Relaxed structures from a DFT study of the recoil ejection of SiH from the surface of initially bare Si(100), with buckled dimers (p(2×2)), then modified (added H: 3.4 per nm²)

They can include metastable forms, forms that only their symmetry keeps from distorting, and reference structures, such as a clean host or a free molecule. Many lattices were held, and may come from another functional. Learned potentials proposed many of the starting structures, and made any amorphous part.

A slab (20 H and 56 Si atoms), relaxed in r2SCAN with the first 32 atoms held:
76
Lattice="10.8715 0 0 0 10.8715 0 0 0 24.3" pbc="T T F"
H 0.814 0.797 2.007
H 6.227 0.815 2
H 1.92 1.904 2.007
H 7.338 1.927 2
H 3.515 3.532 2.007
H 8.969 3.509 2
H 4.622 4.638 2.007
H 10.08 4.62 2
H 6.25 6.233 2.007
H 0.791 6.251 2
H 7.356 7.339 2.007
H 1.903 7.362 2
H 3.533 8.945 2
H 8.951 8.968 2.007
H 4.644 10.056 2
H 10.057 10.074 2.007
Si 0 0 2.929
Si 5.436 0 2.929
Si 2.718 2.718 2.929
Si 8.154 2.718 2.929
Si 0 5.436 2.929
Si 5.436 5.436 2.929
Si 2.718 8.154 2.929
Si 8.154 8.154 2.929
Si 4.077 1.359 4.287
Si 9.513 1.359 4.287
Si 1.359 4.077 4.287
Si 6.795 4.077 4.287
Si 4.077 6.795 4.287
Si 9.513 6.795 4.287
Si 1.359 9.513 4.287
Si 6.795 9.513 4.287
Si 8.134 0.019 5.644
Si 5.475 2.681 5.645
Si 10.832 2.755 5.645
Si 2.706 5.445 5.647
Si 8.173 5.417 5.644
Si 0.032 8.116 5.641
Si 5.404 8.191 5.641
Si 2.729 10.862 5.646
Si 1.338 1.373 6.916
Si 4.098 4.064 6.918
Si 6.793 6.812 6.902
Si 9.515 9.495 6.902
Si 6.812 1.355 7.102
Si 9.495 4.081 7.102
Si 1.364 6.774 7.087
Si 4.072 9.534 7.087
Si 10.838 0.014 8.221
Si 2.717 2.719 8.247
Si 5.47 5.423 8.222
Si 8.154 8.154 8.229
Si 5.435 0.006 8.503
Si 8.154 2.718 8.526
Si 0 5.429 8.503
Si 2.718 8.154 8.468
Si 4.177 6.747 9.711
Si 9.432 6.873 9.729
Si 6.875 9.434 9.729
Si 1.259 9.561 9.71
Si 9.632 1.308 9.759
Si 4.089 1.511 9.778
Si 1.346 3.924 9.779
Si 6.675 4.128 9.759
Si 2.012 0.75 10.498
Si 3.421 4.688 10.499
Si 7.656 5.916 10.947
Si 8.651 10.391 10.947
Si 5.971 7.632 10.955
Si 10.336 8.675 10.954
Si 0.404 2.27 11.196
Si 5.029 3.167 11.192
H 8.037 5.566 12.347
H 5.557 8.009 12.338
H 10.752 8.297 12.336
H 8.272 10.741 12.347
